Relaxed structures from a DFT study of Ca on Nb's site at the top of the slip by 1/2[1-11] on (110) in Nb (Im-3m)

They can include metastable forms and reference structures, such as a clean host or a free molecule. Learned potentials proposed many of the starting structures, and made any amorphous part.

A guest at one site (CaNb107), relaxed in r2SCAN with the slip held:
108
Lattice="7.6295 -5.3949 0 1.9074 10.7897 0 -1.4305 0 21.1812" pbc="T T T"
Nb 5.721 -4.048 1.072
Nb 1.913 -1.348 1.068
Nb 4.773 -1.348 1.071
Nb 7.62 -1.343 1.077
Nb 3.815 1.346 1.061
Nb 0.945 1.352 1.074
Nb 6.682 1.355 1.068
Nb 2.85 4.043 1.067
Nb 5.72 4.041 1.056
Nb 8.589 4.048 1.073
Nb 1.915 6.745 1.072
Nb 4.773 6.735 1.07
Nb 3.816 -2.7 3.392
Nb 6.671 -2.697 3.419
Nb 0 0.001 3.417
Nb 2.861 -0.006 3.403
Nb 5.721 -0.002 3.4
Nb 1.91 2.701 3.386
Nb 4.766 2.697 3.384
Nb 7.623 2.696 3.385
Nb 0.955 5.398 3.413
Nb 3.817 5.395 3.399
Nb 6.675 5.398 3.403
Nb 2.869 8.094 3.407
Nb 5.706 -4.022 5.741
Nb 1.923 -1.374 5.727
Nb 4.777 -1.351 5.72
Nb 7.635 -1.357 5.732
Nb 3.823 1.332 5.693
Nb 0.989 1.351 5.68
Nb 6.672 1.373 5.703
Nb 2.864 4.021 5.698
Nb 8.547 4.045 5.67
Nb 5.712 4.068 5.696
Nb 1.902 6.746 5.723
Nb 4.764 6.748 5.717
Nb 4.776 2.711 8.042
Nb 3.811 -2.684 8.094
Nb 6.682 -2.492 8.085
Nb 2.998 -0.03 8.099
Nb 5.736 0.091 8.072
Nb 1.94 2.679 8.06
Nb 7.595 2.717 8.058
Nb 3.799 5.311 8.069
Nb 0.945 5.389 8.068
Nb 6.549 5.45 8.112
Nb 2.844 7.859 8.067
Ca 0.01 -0.027 8.199
Nb 5.275 -2.794 10.599
Nb 4.345 -0.051 10.612
Nb 7.166 -0.059 10.593
Nb 0.518 2.707 10.617
Nb 3.377 2.734 10.579
Nb 6.178 2.651 10.584
Nb 2.367 5.45 10.589
Nb 5.193 5.424 10.61
Nb 1.386 8.096 10.616
Nb 4.245 8.185 10.592
Nb 1.521 0.073 10.722
Nb 8.021 5.349 10.713
Nb 3.345 -1.354 12.941
Nb 6.215 -1.375 12.944
Nb 5.261 1.332 12.928
Nb 1.44 4.055 12.95
Nb 4.284 4.057 12.927
Nb 6.186 6.743 12.945
Nb 3.321 6.771 12.945
Nb -0.485 1.341 12.976
Nb 2.41 1.356 12.955
Nb 7.129 4.041 12.958
Nb 0.473 6.737 12.953
Nb 2.385 9.455 12.974
Nb 3.34 2.689 15.241
Nb 6.205 2.699 15.246
Nb 5.237 -2.695 15.262
Nb 1.428 -0.002 15.281
Nb 4.304 -0.005 15.257
Nb 7.162 0.001 15.257
Nb 0.469 2.698 15.261
Nb 2.38 5.393 15.255
Nb 5.235 5.396 15.256
Nb 8.102 5.401 15.283
Nb 1.44 8.097 15.268
Nb 4.29 8.091 15.263
Nb 3.344 -1.351 17.596
Nb 6.197 -1.343 17.595
Nb 2.386 1.345 17.592
Nb -0.483 1.354 17.609
Nb 5.25 1.35 17.582
Nb 1.427 4.043 17.59
Nb 4.292 4.04 17.584
Nb 7.151 4.05 17.596
Nb 0.48 6.746 17.597
Nb 3.338 6.738 17.596
Nb 6.192 6.744 17.599
Nb 2.388 9.443 17.61
Nb 5.243 -2.695 19.928
Nb 1.43 0.003 19.924
Nb 4.292 -0.001 19.921
Nb 7.155 0.005 19.92
Nb 0.471 2.702 19.921
Nb 3.336 2.693 19.909
Nb 6.204 2.697 19.915
Nb 2.386 5.394 19.92
Nb 5.242 5.387 19.92
Nb 8.103 5.397 19.929
Nb 1.438 8.094 19.924
Nb 4.293 8.089 19.928

A guest at one site (CaNb107), relaxed in r2SCAN with the slip held:
108
Lattice="7.6295 -5.3949 0 1.9074 10.7897 0 -1.4305 0 21.1812" pbc="T T T"
Nb 4.768 -1.349 1.046
Nb 8.579 4.037 1.042
Nb 2.865 4.056 1.039
Nb 5.719 -4.04 1.063
Nb 1.919 -1.358 1.063
Nb 7.618 -1.342 1.061
Nb 0.956 1.348 1.053
Nb 3.817 1.342 1.059
Nb 6.676 1.356 1.062
Nb 5.722 4.049 1.077
Nb 1.908 6.743 1.078
Nb 4.768 6.737 1.063
Nb -0.044 -0.065 3.295
Nb 1.948 2.762 3.291
Nb 3.814 -2.7 3.401
Nb 6.662 -2.686 3.384
Nb 2.872 -0.01 3.384
Nb 5.723 0.003 3.398
Nb 4.768 2.694 3.401
Nb 7.626 2.696 3.409
Nb 0.95 5.395 3.404
Nb 3.819 5.396 3.406
Nb 6.68 5.398 3.407
Nb 2.865 8.09 3.408
Nb 5.602 -4.037 5.744
Nb 1.953 -1.455 5.741
Nb 4.767 -1.348 5.735
Nb 7.579 -1.245 5.741
Nb 3.936 1.344 5.736
Ca 0.955 1.354 5.737
Nb 6.684 1.36 5.746
Nb 5.724 4.047 5.736
Nb 2.869 4.052 5.749
Nb 1.908 6.738 5.733
Nb 4.761 6.73 5.746
Nb 8.576 4.039 5.757
Nb 3.827 -2.702 8.102
Nb 6.663 -2.69 8.127
Nb 2.876 -0.011 8.119
Nb 5.709 0.014 8.1
Nb 4.757 2.715 8.101
Nb 7.623 2.694 8.097
Nb 0.946 5.411 8.106
Nb 3.819 5.403 8.098
Nb 6.686 5.388 8.102
Nb 2.865 8.069 8.1
Nb -0.004 -0.083 8.187
Nb 1.917 2.768 8.196
Nb 5.256 -2.691 10.604
Nb 1.414 -0.008 10.625
Nb 4.278 -0.008 10.601
Nb 7.149 0.002 10.599
Nb 0.487 2.712 10.631
Nb 3.351 2.686 10.638
Nb 6.192 2.691 10.594
Nb 2.393 5.386 10.595
Nb 5.258 5.395 10.592
Nb 8.095 5.409 10.637
Nb 1.424 8.1 10.592
Nb 4.294 8.09 10.595
Nb 3.34 -1.359 12.941
Nb 6.196 -1.335 12.943
Nb 5.243 1.349 12.943
Nb 4.294 4.046 12.948
Nb 7.152 4.046 12.946
Nb 1.429 4.052 12.946
Nb 0.478 6.749 12.932
Nb 3.341 6.737 12.931
Nb 6.202 6.743 12.945
Nb 2.386 9.434 12.946
Nb 2.382 1.337 12.959
Nb -0.479 1.36 12.959
Nb 7.148 0.01 15.249
Nb 2.38 5.392 15.247
Nb 1.435 8.088 15.25
Nb 4.293 8.084 15.244
Nb 5.243 -2.693 15.257
Nb 1.434 -0.007 15.256
Nb 4.291 0.002 15.256
Nb 0.474 2.702 15.257
Nb 3.337 2.697 15.26
Nb 6.201 2.704 15.253
Nb 5.245 5.39 15.256
Nb 8.112 5.394 15.256
Nb 3.341 -1.35 17.586
Nb 6.197 -1.343 17.585
Nb -0.477 1.347 17.583
Nb 2.385 1.349 17.584
Nb 5.241 1.35 17.593
Nb 1.423 4.049 17.589
Nb 4.288 4.048 17.591
Nb 7.157 4.045 17.593
Nb 0.475 6.745 17.586
Nb 3.341 6.743 17.587
Nb 6.201 6.743 17.586
Nb 2.391 9.434 17.583
Nb 5.243 -2.696 19.904
Nb 1.438 -0.004 19.901
Nb 4.29 0.004 19.915
Nb 7.144 0.005 19.916
Nb 0.47 2.69 19.905
Nb 3.339 2.697 19.915
Nb 6.204 2.708 19.923
Nb 2.376 5.387 19.921
Nb 5.242 5.398 19.914
Nb 8.116 5.4 19.907
Nb 1.438 8.086 19.916
Nb 4.293 8.089 19.915

A guest at one site (CaNb107), relaxed in r2SCAN with the slip held:
108
Lattice="7.6295 -5.3949 0 1.9074 10.7897 0 -1.4305 0 21.1812" pbc="T T T"
Nb 1.006 1.408 0.936
Nb 8.528 3.981 0.932
Nb 5.707 -4.027 1.032
Nb 1.919 -1.365 1.034
Nb 4.769 -1.346 1.056
Nb 7.626 -1.349 1.064
Nb 3.82 1.336 1.062
Nb 6.673 1.348 1.07
Nb 2.867 4.047 1.068
Nb 5.721 4.059 1.068
Nb 1.909 6.742 1.069
Nb 4.768 6.746 1.06
Nb 3.815 -2.697 3.423
Nb 6.654 -2.568 3.429
Ca -0.004 -0.003 3.376
Nb 2.985 -0.004 3.426
Nb 5.734 0.014 3.427
Nb 1.932 2.717 3.423
Nb 4.769 2.696 3.434
Nb 7.604 2.678 3.429
Nb 0.955 5.396 3.434
Nb 3.804 5.382 3.43
Nb 6.548 5.399 3.434
Nb 2.888 7.965 3.438
Nb 5.712 -4.031 5.773
Nb 1.916 -1.365 5.775
Nb 4.776 -1.353 5.76
Nb 7.637 -1.352 5.768
Nb 3.82 1.336 5.765
Nb 0.998 1.393 5.838
Nb 6.673 1.35 5.767
Nb 2.863 4.043 5.766
Nb 8.543 4.007 5.847
Nb 5.713 4.056 5.769
Nb 1.902 6.749 5.774
Nb 4.759 6.746 5.763
Nb 3.818 -2.697 8.118
Nb 6.675 -2.699 8.104
Nb -0.001 0 8.102
Nb 2.873 -0.027 8.096
Nb 5.733 0.009 8.11
Nb 1.925 2.673 8.127
Nb 4.767 2.693 8.102
Nb 7.609 2.725 8.128
Nb 0.953 5.398 8.102
Nb 3.807 5.383 8.112
Nb 6.663 5.421 8.1
Nb 2.861 8.094 8.104
Nb 5.246 -2.71 10.599
Nb 1.422 0.016 10.594
Nb 4.278 0.001 10.592
Nb 7.151 -0.01 10.606
Nb 0.469 2.707 10.606
Nb 3.337 2.718 10.603
Nb 6.202 2.676 10.603
Nb 2.383 5.408 10.602
Nb 5.257 5.388 10.594
Nb 8.117 5.382 10.596
Nb 1.441 8.09 10.606
Nb 4.288 8.099 10.595
Nb 3.336 -1.342 12.927
Nb 6.193 -1.344 12.939
Nb -0.479 1.35 12.938
Nb 2.38 1.353 12.937
Nb 5.244 1.353 12.933
Nb 1.426 4.045 12.944
Nb 4.292 4.045 12.933
Nb 7.16 4.04 12.934
Nb 0.479 6.739 12.945
Nb 3.341 6.74 12.93
Nb 6.199 6.741 12.928
Nb 2.39 9.439 12.935
Nb 5.241 -2.69 15.238
Nb 1.43 0.001 15.238
Nb 4.285 0.008 15.243
Nb 3.336 2.7 15.248
Nb 5.249 5.392 15.236
Nb 8.109 5.392 15.235
Nb 1.437 8.083 15.243
Nb 4.294 8.09 15.234
Nb 7.149 0.002 15.254
Nb 0.471 2.698 15.251
Nb 6.203 2.699 15.251
Nb 2.387 5.389 15.25
Nb 3.339 -1.344 17.572
Nb 6.186 -1.34 17.586
Nb -0.483 1.34 17.565
Nb 2.387 1.344 17.58
Nb 5.248 1.367 17.596
Nb 1.419 4.032 17.597
Nb 4.287 4.053 17.583
Nb 7.162 4.054 17.569
Nb 0.483 6.737 17.587
Nb 3.342 6.736 17.576
Nb 6.197 6.749 17.557
Nb 2.394 9.43 17.559
Nb 5.236 -2.691 19.899
Nb 1.437 -0.016 19.899
Nb 4.29 0.007 19.912
Nb 7.151 0.001 19.928
Nb 0.485 2.703 19.885
Nb 3.335 2.698 19.925
Nb 6.19 2.693 19.886
Nb 2.382 5.389 19.915
Nb 5.24 5.41 19.902
Nb 8.11 5.394 19.884
Nb 1.443 8.084 19.903
Nb 4.292 8.092 19.89

A guest at one site (CaNb107), relaxed in r2SCAN with the slip held:
108
Lattice="7.6295 -5.3949 0 1.9074 10.7897 0 -1.4305 0 21.1812" pbc="T T T"
Nb 4.765 -1.347 1.082
Nb 7.595 -1.216 1.074
Ca 0.954 1.349 1.076
Nb 3.953 1.346 1.073
Nb 6.691 1.365 1.082
Nb 5.726 4.047 1.081
Nb 8.562 4.03 1.082
Nb 2.884 4.061 1.078
Nb 1.907 6.74 1.078
Nb 4.755 6.726 1.083
Nb 7.494 6.752 1.085
Nb 3.843 9.305 1.078
Nb 5.726 -0.001 3.447
Nb 4.772 2.692 3.442
Nb 7.627 2.697 3.441
Nb 0.95 5.392 3.439
Nb 3.814 5.397 3.439
Nb 6.673 5.408 3.447
Nb 2.862 8.091 3.442
Nb 3.811 -2.694 3.451
Nb 6.665 -2.684 3.468
Nb -0.044 -0.053 3.546
Nb 2.875 -0.015 3.464
Nb 1.954 2.746 3.549
Nb 1.906 6.74 5.746
Nb 5.716 -4.041 5.766
Nb 1.918 -1.351 5.763
Nb 4.767 -1.349 5.777
Nb 7.617 -1.348 5.762
Nb 0.953 1.349 5.775
Nb 3.824 1.347 5.763
Nb 6.675 1.355 5.758
Nb 5.725 4.048 5.752
Nb 8.578 4.041 5.782
Nb 2.867 4.052 5.778
Nb 4.769 6.738 5.759
Nb 3.813 -2.698 8.103
Nb 6.668 -2.696 8.112
Nb 0.012 0 8.108
Nb 2.868 0 8.109
Nb 5.719 0.007 8.1
Nb 1.901 2.694 8.106
Nb 4.774 2.701 8.099
Nb 7.641 2.709 8.088
Nb 0.937 5.399 8.094
Nb 3.802 5.383 8.088
Nb 6.672 5.394 8.101
Nb 2.876 8.083 8.092
Nb 5.237 -2.699 10.599
Nb 1.434 0.003 10.596
Nb 4.292 -0.003 10.598
Nb 7.153 0 10.593
Nb 0.478 2.702 10.594
Nb 3.344 2.695 10.592
Nb 6.204 2.698 10.589
Nb 2.384 5.395 10.586
Nb 5.242 5.389 10.589
Nb 8.106 5.399 10.591
Nb 1.431 8.098 10.588
Nb 4.286 8.087 10.591
Nb 3.338 -1.349 12.926
Nb 6.2 -1.346 12.926
Nb -0.478 1.348 12.924
Nb 2.384 1.351 12.923
Nb 5.243 1.35 12.93
Nb 1.431 4.049 12.929
Nb 4.292 4.046 12.927
Nb 7.153 4.042 12.93
Nb 0.476 6.743 12.927
Nb 3.34 6.744 12.928
Nb 6.199 6.74 12.924
Nb 2.384 9.44 12.924
Nb 5.244 -2.695 15.225
Nb 1.435 -0.004 15.223
Nb 4.291 0.003 15.232
Nb 7.145 0.004 15.238
Nb 0.471 2.692 15.228
Nb 3.339 2.696 15.235
Nb 6.203 2.707 15.247
Nb 2.379 5.387 15.245
Nb 5.243 5.398 15.236
Nb 8.113 5.399 15.231
Nb 1.437 8.088 15.238
Nb 4.293 8.089 15.234
Nb 1.437 4.054 17.549
Nb 3.338 -1.349 17.553
Nb 6.187 -1.343 17.569
Nb -0.475 1.348 17.562
Nb 2.387 1.338 17.569
Nb 5.242 1.356 17.571
Nb 4.29 4.048 17.582
Nb 7.146 4.037 17.551
Nb 0.476 6.744 17.584
Nb 3.34 6.737 17.573
Nb 6.197 6.754 17.571
Nb 2.396 9.435 17.569
Nb 0.522 2.753 19.797
Nb 8.055 5.339 19.796
Nb 5.229 -2.679 19.883
Nb 1.443 -0.016 19.881
Nb 4.293 0 19.896
Nb 7.151 0 19.899
Nb 3.341 2.687 19.9
Nb 6.197 2.696 19.906
Nb 2.391 5.394 19.903
Nb 5.244 5.404 19.906
Nb 1.434 8.091 19.902
Nb 4.29 8.095 19.9

A guest at one site (CaNb107), relaxed in r2SCAN with the slip held:
108
Lattice="7.6295 -5.3949 0 1.9074 10.7897 0 -1.4305 0 21.1812" pbc="T T T"
Nb 5.721 -4.045 1.111
Nb 4.779 -1.365 1.122
Nb 7.63 -1.352 1.105
Nb 6.676 1.337 1.102
Nb 0.943 1.367 1.119
Nb 2.863 4.048 1.099
Nb 5.726 4.043 1.1
Nb 8.579 4.054 1.106
Nb 1.905 6.744 1.101
Nb 4.77 6.744 1.105
Nb 3.863 1.401 1.208
Nb 3.766 9.393 1.207
Nb 3.824 -2.699 3.446
Nb -0.004 0.011 3.445
Nb 5.724 -0.011 3.443
Nb 1.898 2.703 3.443
Nb 7.63 2.694 3.433
Nb 0.955 5.4 3.438
Nb 3.816 5.394 3.428
Nb 6.678 5.389 3.443
Nb 6.676 -2.698 3.459
Nb 2.857 0.002 3.455
Nb 4.774 2.704 3.462
Nb 2.856 8.085 3.462
Nb 5.721 4.035 5.744
Nb 2.856 4.051 5.748
Nb 1.914 6.751 5.744
Nb 5.72 -4.05 5.757
Nb 1.91 -1.341 5.761
Nb 4.77 -1.349 5.766
Nb 7.629 -1.348 5.753
Nb 3.809 1.346 5.762
Nb 6.68 1.342 5.753
Nb 0.947 1.353 5.766
Nb 8.579 4.047 5.754
Nb 4.778 6.741 5.75
Nb 3.816 -2.696 8.091
Nb 6.676 -2.702 8.09
Nb -0.002 -0.004 8.094
Nb 2.861 0.006 8.093
Nb 5.726 0 8.092
Nb 1.906 2.703 8.092
Nb 4.764 2.696 8.09
Nb 7.628 2.691 8.091
Nb 0.956 5.394 8.087
Nb 3.815 5.401 8.088
Nb 6.675 5.389 8.089
Nb 2.863 8.097 8.086
Nb 5.245 -2.693 10.581
Nb 1.43 -0.006 10.578
Nb 4.294 0.004 10.577
Nb 7.154 0.006 10.582
Nb 0.475 2.696 10.58
Nb 3.336 2.693 10.585
Nb 6.2 2.704 10.58
Nb 2.384 5.389 10.583
Nb 5.243 5.396 10.584
Nb 8.102 5.395 10.579
Nb 1.435 8.093 10.581
Nb 4.293 8.087 10.578
Nb 3.345 -1.353 12.905
Nb 6.201 -1.344 12.914
Nb -0.478 1.349 12.905
Nb 2.382 1.341 12.91
Nb 5.249 1.348 12.917
Nb 1.421 4.049 12.921
Nb 4.285 4.038 12.927
Nb 7.148 4.053 12.918
Nb 3.343 6.738 12.923
Nb 6.199 6.743 12.918
Nb 0.477 6.754 12.927
Nb 2.39 9.444 12.909
Nb 5.245 -2.697 15.211
Nb 1.434 -0.002 15.215
Nb 4.295 -0.011 15.226
Nb 7.151 0.006 15.228
Nb 0.468 2.699 15.225
Nb 3.343 2.704 15.209
Nb 6.198 2.701 15.238
Nb 2.383 5.396 15.243
Nb 5.244 5.39 15.233
Nb 8.104 5.406 15.227
Nb 1.425 8.085 15.209
Nb 4.301 8.087 15.228
Nb -0.488 1.365 17.549
Nb 2.433 1.397 17.464
Nb 2.336 9.389 17.463
Nb 3.349 -1.367 17.552
Nb 6.2 -1.35 17.56
Nb 5.249 1.34 17.565
Nb 1.429 4.046 17.566
Nb 4.294 4.046 17.57
Nb 7.152 4.058 17.569
Nb 0.473 6.746 17.57
Nb 3.336 6.742 17.572
Nb 6.199 6.747 17.566
Nb 5.245 -2.697 19.926
Ca 1.431 0 19.926
Nb 4.431 -0.003 19.923
Nb 7.166 0.013 19.923
Nb 3.359 2.714 19.922
Nb 6.199 2.697 19.926
Nb 0.447 2.836 19.923
Nb 2.384 5.395 19.926
Nb 5.232 5.381 19.929
Nb 7.967 5.398 19.929
Nb 4.321 7.953 19.929
Nb 1.409 8.076 19.93
